Relaxed structures from a DFT study of ZnMe2 adsorbed on Si(100)-(2×1), with one Cl on each dimer atom

They can include metastable forms and reference structures, such as a clean host or a free molecule. Learned potentials proposed many of the starting structures, and made any amorphous part.

A slab (C2Cl8H22Si56Zn), relaxed in r2SCAN+rVV10 with the first 32 atoms held:
89
Lattice="10.8715 0 0 0 10.8715 0 0 0 32" pbc="T T F"
H 0.805 0.805 5.004
H 6.24 0.804 5
H 1.913 1.913 5.004
H 7.35 1.914 5
H 3.523 3.523 5.004
H 8.958 3.522 5
H 4.63 4.63 5.004
H 10.068 4.632 5
H 0.804 6.24 5
H 6.241 6.241 5.004
H 7.348 7.348 5.004
H 1.914 7.35 5
H 3.522 8.958 5
H 8.959 8.959 5.004
H 4.632 10.068 5
H 10.066 10.066 5.004
Si 0 0 5.927
Si 5.436 0 5.927
Si 2.718 2.718 5.927
Si 8.154 2.718 5.927
Si 0 5.436 5.927
Si 5.436 5.436 5.927
Si 2.718 8.154 5.927
Si 8.154 8.154 5.927
Si 4.077 1.359 7.286
Si 9.513 1.359 7.286
Si 1.359 4.077 7.286
Si 6.795 4.077 7.286
Si 4.077 6.795 7.286
Si 9.513 6.795 7.286
Si 1.359 9.513 7.286
Si 6.795 9.513 7.286
Si 8.132 0.022 8.643
Si 5.458 2.696 8.643
Si 10.85 2.74 8.643
Si 8.176 5.415 8.643
Si 2.696 5.458 8.643
Si 0.022 8.132 8.643
Si 5.415 8.176 8.643
Si 2.74 10.85 8.643
Si 1.36 1.36 9.922
Si 4.077 4.077 9.922
Si 6.795 6.795 9.922
Si 9.513 9.513 9.922
Si 6.795 1.359 10.077
Si 9.513 4.077 10.077
Si 1.359 6.795 10.077
Si 4.078 9.513 10.077
Si 0.002 0 11.243
Si 2.719 2.718 11.245
Si 5.436 5.436 11.243
Si 8.155 8.153 11.245
Si 5.436 0.001 11.475
Si 8.154 2.718 11.473
Si 0.001 5.436 11.474
Si 2.719 8.154 11.473
Si 9.581 1.295 12.722
Si 4.011 1.425 12.727
Si 1.425 4.012 12.725
Si 6.728 4.141 12.724
Si 4.142 6.729 12.724
Si 9.448 6.86 12.726
Si 6.861 9.448 12.725
Si 1.295 9.58 12.723
Si 2.215 0.503 13.94
Si 0.505 2.215 13.938
Si 4.932 3.222 13.94
Si 3.222 4.933 13.939
Si 7.652 5.936 13.937
Si 5.942 7.647 13.933
Si 10.374 8.656 13.938
Si 8.663 10.367 13.931
Cl 2.715 0.011 15.873
Cl 8.166 0.01 15.868
Cl 0.006 2.713 15.872
Cl 5.427 2.729 15.875
Cl 2.725 5.432 15.873
Cl 8.144 5.437 15.872
Cl 5.432 8.148 15.869
Cl 0 8.163 15.87
H 5.306 0.17 17.459
H 8.547 7.673 17.829
C 5.386 10.601 18.455
Zn 6.906 9.435 18.564
C 8.422 8.276 18.731
H 4.457 10.059 18.652
H 9.342 8.849 18.876
H 5.452 0.546 19.178
H 8.316 7.594 19.578

A slab (C2Cl8H22Si56Zn), relaxed in r2SCAN+rVV10 with the first 32 atoms held:
89
Lattice="10.8715 0 0 0 10.8715 0 0 0 32" pbc="T T F"
H 0.805 0.805 5.004
H 6.24 0.804 5
H 1.913 1.913 5.004
H 7.35 1.914 5
H 3.523 3.523 5.004
H 8.958 3.522 5
H 4.63 4.63 5.004
H 10.068 4.632 5
H 0.804 6.24 5
H 6.241 6.241 5.004
H 7.348 7.348 5.004
H 1.914 7.35 5
H 3.522 8.958 5
H 8.959 8.959 5.004
H 4.632 10.068 5
H 10.066 10.066 5.004
Si 0 0 5.927
Si 5.436 0 5.927
Si 2.718 2.718 5.927
Si 8.154 2.718 5.927
Si 0 5.436 5.927
Si 5.436 5.436 5.927
Si 2.718 8.154 5.927
Si 8.154 8.154 5.927
Si 4.077 1.359 7.286
Si 9.513 1.359 7.286
Si 1.359 4.077 7.286
Si 6.795 4.077 7.286
Si 4.077 6.795 7.286
Si 9.513 6.795 7.286
Si 1.359 9.513 7.286
Si 6.795 9.513 7.286
Si 8.132 0.022 8.642
Si 5.458 2.696 8.643
Si 10.85 2.74 8.643
Si 8.176 5.414 8.643
Si 2.696 5.458 8.643
Si 0.022 8.132 8.642
Si 5.414 8.176 8.643
Si 2.74 10.85 8.643
Si 1.359 1.359 9.922
Si 4.077 4.077 9.922
Si 6.795 6.795 9.922
Si 9.513 9.513 9.921
Si 6.795 1.36 10.077
Si 9.513 4.077 10.077
Si 1.36 6.795 10.077
Si 4.077 9.513 10.077
Si 0 0 11.243
Si 2.719 2.718 11.245
Si 5.436 5.436 11.244
Si 8.155 8.155 11.243
Si 5.437 0 11.474
Si 8.154 2.718 11.474
Si 0 5.436 11.474
Si 2.718 8.154 11.474
Si 9.579 1.293 12.724
Si 4.011 1.423 12.726
Si 1.424 4.011 12.725
Si 6.731 4.144 12.725
Si 4.144 6.731 12.725
Si 9.448 6.862 12.723
Si 6.862 9.448 12.723
Si 1.293 9.578 12.724
Si 2.214 0.501 13.939
Si 0.503 2.213 13.938
Si 4.933 3.222 13.935
Si 3.222 4.932 13.935
Si 7.652 5.941 13.937
Si 5.94 7.653 13.939
Si 10.369 8.657 13.938
Si 8.658 10.368 13.938
Cl 2.71 0.003 15.871
Cl 0.001 2.714 15.87
Cl 5.429 2.725 15.875
Cl 2.727 5.431 15.875
Cl 8.155 5.441 15.869
Cl 5.444 8.151 15.87
Cl 10.866 8.159 15.872
Cl 8.159 10.867 15.872
H 2.354 2.465 17.797
H 5.827 5.703 17.804
Zn 4.087 4.087 18.65
H 3.599 1.611 18.705
C 2.988 2.517 18.684
C 5.186 5.657 18.687
H 4.575 6.564 18.698
H 2.338 2.499 19.563
H 5.829 5.679 19.57

A slab (C2Cl8H22Si56Zn), relaxed in r2SCAN+rVV10 with the first 32 atoms held:
89
Lattice="10.8715 0 0 0 10.8715 0 0 0 32" pbc="T T F"
H 0.805 0.805 5.004
H 6.24 0.804 5
H 1.913 1.913 5.004
H 7.35 1.914 5
H 3.523 3.523 5.004
H 8.958 3.522 5
H 4.63 4.63 5.004
H 10.068 4.632 5
H 0.804 6.24 5
H 6.241 6.241 5.004
H 7.348 7.348 5.004
H 1.914 7.35 5
H 3.522 8.958 5
H 8.959 8.959 5.004
H 4.632 10.068 5
H 10.066 10.066 5.004
Si 0 0 5.927
Si 5.436 0 5.927
Si 2.718 2.718 5.927
Si 8.154 2.718 5.927
Si 0 5.436 5.927
Si 5.436 5.436 5.927
Si 2.718 8.154 5.927
Si 8.154 8.154 5.927
Si 4.077 1.359 7.286
Si 9.513 1.359 7.286
Si 1.359 4.077 7.286
Si 6.795 4.077 7.286
Si 4.077 6.795 7.286
Si 9.513 6.795 7.286
Si 1.359 9.513 7.286
Si 6.795 9.513 7.286
Si 8.132 0.022 8.643
Si 5.457 2.696 8.643
Si 10.85 2.74 8.643
Si 8.176 5.414 8.642
Si 2.696 5.458 8.643
Si 0.022 8.133 8.643
Si 5.414 8.176 8.642
Si 2.74 10.85 8.643
Si 1.359 1.359 9.922
Si 4.077 4.077 9.922
Si 6.795 6.795 9.921
Si 9.513 9.513 9.923
Si 6.795 1.36 10.078
Si 9.512 4.077 10.077
Si 1.359 6.796 10.077
Si 4.077 9.514 10.077
Si 0 0.001 11.245
Si 2.718 2.719 11.244
Si 5.436 5.437 11.243
Si 8.153 8.154 11.243
Si 5.435 0.001 11.474
Si 8.153 2.719 11.474
Si 10.87 5.437 11.473
Si 2.718 8.155 11.474
Si 9.576 1.293 12.725
Si 4.012 1.427 12.726
Si 1.425 4.014 12.724
Si 6.729 4.144 12.725
Si 4.143 6.731 12.723
Si 9.446 6.861 12.724
Si 6.86 9.447 12.724
Si 1.292 9.578 12.726
Si 2.213 0.506 13.936
Si 0.502 2.216 13.933
Si 4.931 3.225 13.939
Si 3.22 4.937 13.938
Si 7.65 5.94 13.939
Si 5.938 7.651 13.938
Si 10.368 8.655 13.94
Si 8.656 10.367 13.938
Cl 2.706 0.013 15.878
Cl 0.005 2.718 15.873
Cl 5.429 2.727 15.873
Cl 2.722 5.438 15.868
Cl 8.147 5.443 15.873
Cl 5.439 8.15 15.872
Cl 10.864 8.156 15.871
Cl 8.154 10.868 15.87
H 10.524 10.613 17.794
H 3.078 3.047 17.854
Zn 1.344 1.4 18.655
C 2.392 3.004 18.703
H 1.754 3.891 18.655
H 0.931 9.781 18.676
C 0.293 10.669 18.677
H 2.985 3.072 19.618
H 10.524 10.617 19.56

A slab (C2Cl8H22Si56Zn), relaxed in r2SCAN+rVV10 with the first 32 atoms held:
89
Lattice="10.8715 0 0 0 10.8715 0 0 0 32" pbc="T T F"
H 0.805 0.805 5.004
H 6.24 0.804 5
H 1.913 1.913 5.004
H 7.35 1.914 5
H 3.523 3.523 5.004
H 8.958 3.522 5
H 4.63 4.63 5.004
H 10.068 4.632 5
H 0.804 6.24 5
H 6.241 6.241 5.004
H 7.348 7.348 5.004
H 1.914 7.35 5
H 3.522 8.958 5
H 8.959 8.959 5.004
H 4.632 10.068 5
H 10.066 10.066 5.004
Si 0 0 5.927
Si 5.436 0 5.927
Si 2.718 2.718 5.927
Si 8.154 2.718 5.927
Si 0 5.436 5.927
Si 5.436 5.436 5.927
Si 2.718 8.154 5.927
Si 8.154 8.154 5.927
Si 4.077 1.359 7.286
Si 9.513 1.359 7.286
Si 1.359 4.077 7.286
Si 6.795 4.077 7.286
Si 4.077 6.795 7.286
Si 9.513 6.795 7.286
Si 1.359 9.513 7.286
Si 6.795 9.513 7.286
Si 8.132 0.023 8.642
Si 5.457 2.697 8.642
Si 10.85 2.74 8.643
Si 8.176 5.414 8.643
Si 2.697 5.458 8.643
Si 0.022 8.132 8.642
Si 5.415 8.176 8.643
Si 2.74 10.849 8.643
Si 1.361 1.36 9.921
Si 4.078 4.077 9.922
Si 6.794 6.794 9.922
Si 9.513 9.513 9.92
Si 6.794 1.36 10.075
Si 9.514 4.078 10.078
Si 1.359 6.795 10.077
Si 4.076 9.511 10.078
Si -0.001 0.002 11.242
Si 2.716 2.721 11.243
Si 5.434 5.438 11.245
Si 8.153 8.155 11.242
Si 5.433 0.004 11.472
Si 8.149 2.721 11.473
Si 0.007 5.432 11.476
Si 2.723 8.147 11.476
Si 9.576 1.297 12.72
Si 4.011 1.431 12.724
Si 1.444 4.021 12.73
Si 6.724 4.143 12.727
Si 4.131 6.707 12.733
Si 9.445 6.856 12.72
Si 6.856 9.449 12.721
Si 1.298 9.579 12.72
Si 2.21 0.511 13.929
Si 0.502 2.224 13.925
Si 4.914 3.239 13.936
Si 7.649 5.94 13.938
Si 5.934 7.646 13.922
Si 10.359 8.665 13.916
Si 8.65 10.375 13.931
Si 3.206 4.943 14.004
C 2.764 5.384 15.776
H 1.999 6.165 15.771
Cl 2.7 0.022 15.873
Cl 0.017 2.735 15.861
Cl 5.427 2.73 15.875
Cl 8.161 5.463 15.873
Cl 5.431 8.142 15.867
Cl 10.843 8.191 15.88
Cl 8.165 10.863 15.872
H 2.368 4.51 16.296
H 3.645 5.753 16.303
H 2.858 8.373 17.459
Cl 10.787 5.172 18.545
Zn 1.35 6.687 18.487
C 2.663 8.059 18.485
H 3.595 7.7 18.925
H 2.317 8.923 19.053

A slab (C2Cl8H22Si56Zn), relaxed in r2SCAN+rVV10 with the first 32 atoms held:
89
Lattice="10.8715 0 0 0 10.8715 0 0 0 32" pbc="T T F"
H 0.805 0.805 5.004
H 6.24 0.804 5
H 1.913 1.913 5.004
H 7.35 1.914 5
H 3.523 3.523 5.004
H 8.958 3.522 5
H 4.63 4.63 5.004
H 10.068 4.632 5
H 0.804 6.24 5
H 6.241 6.241 5.004
H 7.348 7.348 5.004
H 1.914 7.35 5
H 3.522 8.958 5
H 8.959 8.959 5.004
H 4.632 10.068 5
H 10.066 10.066 5.004
Si 0 0 5.927
Si 5.436 0 5.927
Si 2.718 2.718 5.927
Si 8.154 2.718 5.927
Si 0 5.436 5.927
Si 5.436 5.436 5.927
Si 2.718 8.154 5.927
Si 8.154 8.154 5.927
Si 4.077 1.359 7.286
Si 9.513 1.359 7.286
Si 1.359 4.077 7.286
Si 6.795 4.077 7.286
Si 4.077 6.795 7.286
Si 9.513 6.795 7.286
Si 1.359 9.513 7.286
Si 6.795 9.513 7.286
Si 8.133 0.021 8.642
Si 5.458 2.696 8.642
Si 10.85 2.741 8.643
Si 8.175 5.414 8.643
Si 2.696 5.458 8.642
Si 0.022 8.133 8.643
Si 5.413 8.176 8.643
Si 2.74 10.851 8.643
Si 1.358 1.358 9.922
Si 4.077 4.077 9.92
Si 6.796 6.797 9.921
Si 9.513 9.514 9.923
Si 6.795 1.358 10.075
Si 9.513 4.078 10.078
Si 1.359 6.795 10.077
Si 4.075 9.512 10.078
Si 0.002 -0.001 11.245
Si 2.719 2.718 11.242
Si 5.437 5.435 11.241
Si 8.156 8.152 11.243
Si 8.156 2.714 11.473
Si 10.867 5.443 11.476
Si 2.71 8.159 11.477
Si 5.439 10.869 11.472
Si 9.578 1.289 12.727
Si 4.012 1.421 12.722
Si 1.419 4.01 12.72
Si 6.732 4.14 12.72
Si 4.142 6.733 12.719
Si 9.456 6.88 12.731
Si 6.866 9.447 12.724
Si 1.271 9.567 12.734
Si 2.208 0.499 13.922
Si 0.502 2.214 13.938
Si 4.938 3.215 13.931
Si 3.229 4.924 13.916
Si 7.658 5.938 13.924
Si 5.945 7.646 13.929
Si 8.674 10.35 13.936
Si 10.378 8.642 14.005
H 0.737 7.446 15.773
C 10.819 8.201 15.777
Cl 0.024 2.728 15.872
Cl 5.427 2.73 15.872
Cl 2.754 5.408 15.88
Cl 8.166 5.452 15.861
Cl 5.453 8.136 15.872
Cl 2.703 10.87 15.869
Cl 8.165 10.864 15.875
H 9.948 7.793 16.295
H 0.305 9.085 16.307
H 2.883 8.333 17.468
Zn 1.256 6.757 18.493
C 2.671 8.023 18.491
Cl 10.568 5.37 18.552
H 3.575 7.581 18.912
H 2.405 8.903 19.079

A slab (C2Cl8H22Si56Zn), relaxed in r2SCAN+rVV10 with the first 32 atoms held:
89
Lattice="10.8715 0 0 0 10.8715 0 0 0 32" pbc="T T F"
H 0.805 0.805 5.004
H 6.24 0.804 5
H 1.913 1.913 5.004
H 7.35 1.914 5
H 3.523 3.523 5.004
H 8.958 3.522 5
H 4.63 4.63 5.004
H 10.068 4.632 5
H 0.804 6.24 5
H 6.241 6.241 5.004
H 7.348 7.348 5.004
H 1.914 7.35 5
H 3.522 8.958 5
H 8.959 8.959 5.004
H 4.632 10.068 5
H 10.066 10.066 5.004
Si 0 0 5.927
Si 5.436 0 5.927
Si 2.718 2.718 5.927
Si 8.154 2.718 5.927
Si 0 5.436 5.927
Si 5.436 5.436 5.927
Si 2.718 8.154 5.927
Si 8.154 8.154 5.927
Si 4.077 1.359 7.286
Si 9.513 1.359 7.286
Si 1.359 4.077 7.286
Si 6.795 4.077 7.286
Si 4.077 6.795 7.286
Si 9.513 6.795 7.286
Si 1.359 9.513 7.286
Si 6.795 9.513 7.286
Si 8.132 0.022 8.642
Si 5.457 2.697 8.642
Si 10.85 2.739 8.643
Si 8.177 5.414 8.644
Si 2.696 5.458 8.642
Si 0.022 8.132 8.643
Si 5.414 8.176 8.642
Si 2.74 10.849 8.644
Si 1.36 1.361 9.923
Si 4.076 4.077 9.922
Si 6.794 6.795 9.921
Si 9.513 9.514 9.92
Si 6.794 1.36 10.075
Si 9.515 4.077 10.079
Si 1.36 6.795 10.078
Si 4.077 9.511 10.079
Si -0.001 0.001 11.242
Si 2.715 2.722 11.246
Si 5.432 5.441 11.242
Si 8.152 8.156 11.241
Si 5.434 0.003 11.473
Si 8.152 2.718 11.471
Si 0.009 5.431 11.477
Si 2.722 8.148 11.478
Si 9.577 1.295 12.723
Si 4.008 1.427 12.724
Si 1.444 4.021 12.737
Si 6.726 4.143 12.718
Si 4.13 6.707 12.734
Si 9.449 6.859 12.717
Si 6.859 9.45 12.723
Si 1.296 9.58 12.72
Si 2.211 0.506 13.938
Si 0.503 2.222 13.929
Si 4.913 3.242 13.922
Si 7.65 5.941 13.925
Si 5.934 7.646 13.921
Si 10.366 8.66 13.925
Si 8.656 10.37 13.935
Si 3.206 4.947 14.012
C 2.799 5.367 15.793
H 2.04 6.15 15.845
Cl 2.71 0.012 15.871
Cl 0.004 2.728 15.865
Cl 5.461 2.718 15.862
Cl 8.146 5.45 15.865
Cl 5.438 8.134 15.871
Cl 10.859 8.163 15.87
Cl 8.166 10.857 15.875
H 2.424 4.482 16.312
H 3.699 5.729 16.296
H 5.836 5.781 17.95
Cl 2.63 2.679 18.587
Zn 4.322 3.908 18.618
H 6.745 4.474 18.716
C 5.826 5.059 18.767
H 5.806 5.601 19.714

The free adsorbate (C2H6Zn), relaxed in r2SCAN+rVV10:
9
C2H6Zn
Zn 0 0 -0.004
C 1.516 -1.16 0.136
H 1.643 -1.76 -0.767
H 1.41 -1.847 0.978
H 2.436 -0.591 0.287
C -1.516 1.16 -0.138
H -2.444 0.621 0.063
H -1.448 1.981 0.578
H -1.597 1.596 -1.136
